Relaxed surfaces of Ba4Cs2Ag2Au21 (R-3m)

Miller indices refer to the conventional cell with roughly a = 5.7 Å, c = 73.1 Å. A slab's termination, or an adsorbate's site, needn't be the most stable one. Unless it was free, the lattice is the bulk crystal's, which may come from another functional.

A (11-23) slab (8 Ag, 84 Au, 16 Ba and 8 Cs atoms), relaxed in r2SCAN+rVV10 with the first 48 atoms held:
116
Lattice="9.881 0 0 -1.6468 24.563 0 0 0 29.3109" pbc="T T F"
Au 3.296 19.353 12.438
Au 2.47 8.636 12.62
Au 7.41 8.636 12.622
Au 1.647 21.627 12.704
Ag 4.941 21.621 12.703
Ba 8.234 21.628 12.704
Au 3.294 23.901 12.969
Ba 0 1.61 13.235
Ag 3.294 1.617 13.236
Au 6.587 1.611 13.235
Au 0.824 14.602 13.317
Au 5.765 14.602 13.319
Au 4.938 3.885 13.501
Ba 0 6.239 13.776
Au 3.294 6.169 13.768
Au 6.587 6.172 13.768
Au 0.822 19.187 13.856
Au 5.763 19.187 13.852
Au 4.942 8.471 14.037
Cs 0 10.649 14.292
Au 0.823 23.735 14.386
Au 5.764 23.735 14.386
Cs 3.294 12.258 14.48
Au 8.233 14.436 14.735
Au 2.471 3.72 14.916
Au 7.412 3.72 14.92
Au 0 16.738 15.004
Ba 3.294 16.668 14.996
Au 6.587 16.734 15.003
Au 8.237 19.021 15.271
Au 2.47 8.305 15.455
Au 7.41 8.305 15.453
Ag 0 21.29 15.536
Ba 3.294 21.297 15.537
Au 6.587 21.296 15.537
Au 8.234 23.569 15.802
Au 1.647 1.28 16.068
Ba 4.941 1.279 16.068
Ag 8.234 1.286 16.069
Au 0.824 14.271 16.152
Au 5.765 14.271 16.15
Au -0.002 3.554 16.334
Au 1.647 5.841 16.602
Au 8.234 5.838 16.601
Ba 4.941 5.908 16.609
Au 0.822 18.856 16.685
Au 5.763 18.856 16.689
Au 0.001 8.139 16.87
Au 1.296 19.765 8.366
Au 1.155 24.349 8.858
Ba 3.265 17.273 9.232
Au 6.997 4.348 9.395
Au -0.064 17.447 9.378
Au 6.58 17.43 9.439
Au 8.207 15.229 9.483
Ba 3.313 21.986 9.628
Au 8.165 19.669 9.741
Ag -0.151 21.954 9.664
Au 6.893 8.933 9.986
Au 6.667 21.972 10.044
Ba 4.891 1.975 10.176
Ag 8.337 1.99 10.335
Cs 3.84 11.3 10.339
Au 8.203 24.228 10.288
Au 1.535 1.933 10.516
Au 0.806 15.035 10.553
Au 5.736 14.979 10.557
Au 0.039 4.235 10.795
Au 8.314 6.492 10.809
Ba 4.949 6.558 10.827
Au 5.555 19.569 10.828
Au 1.629 6.482 10.997
Cs 8.206 12.149 11.09
Au 0.737 19.58 11.06
Au 5.611 24.162 11.386
Au 0.008 8.658 11.463
Au 0.805 24.026 11.564
Au 2.626 4.056 11.926
Au 3.281 14.805 11.861
Au 7.457 4.062 12.105
Ba 8.223 17.001 12.192
Au 1.676 17.112 12.182
Au 4.904 17.116 12.178
Cs 7.582 11.572 17.217
Au 5.763 23.358 17.209
Au 3.293 14.264 17.392
Au 0.69 23.451 17.395
Au 2.54 3.409 17.731
Au 4.932 16.49 17.818
Au 7.591 3.372 17.927
Au 1.647 16.47 17.869
Ba 8.253 16.076 18.045
Au 3.285 18.714 17.99
Au 2.455 8.029 18.144
Au 7.421 7.964 18.224
Au 1.751 21.004 18.196
Au 3.282 23.26 18.485
Ag 4.853 20.914 18.555
Ba 8.295 20.927 18.566
Au 6.501 0.956 18.776
Au 0.823 13.801 18.857
Ag 3.413 0.974 18.976
Au 5.016 3.255 19.047
Au 5.714 14.06 18.995
Ba -0.03 0.936 19.123
Cs 3.553 11.22 19.214
Au 4.938 7.802 19.274
Au 6.565 5.538 19.363
Au 6.308 18.499 19.405
Ba 0.073 5.55 19.542
Au 3.45 5.457 19.547
Au 6.171 23.042 19.912
Au 2.077 3.064 20.434
Cs -0.472 10.03 20.441
Au 2.27 7.699 20.805
Cs 3.532 16.415 20.966
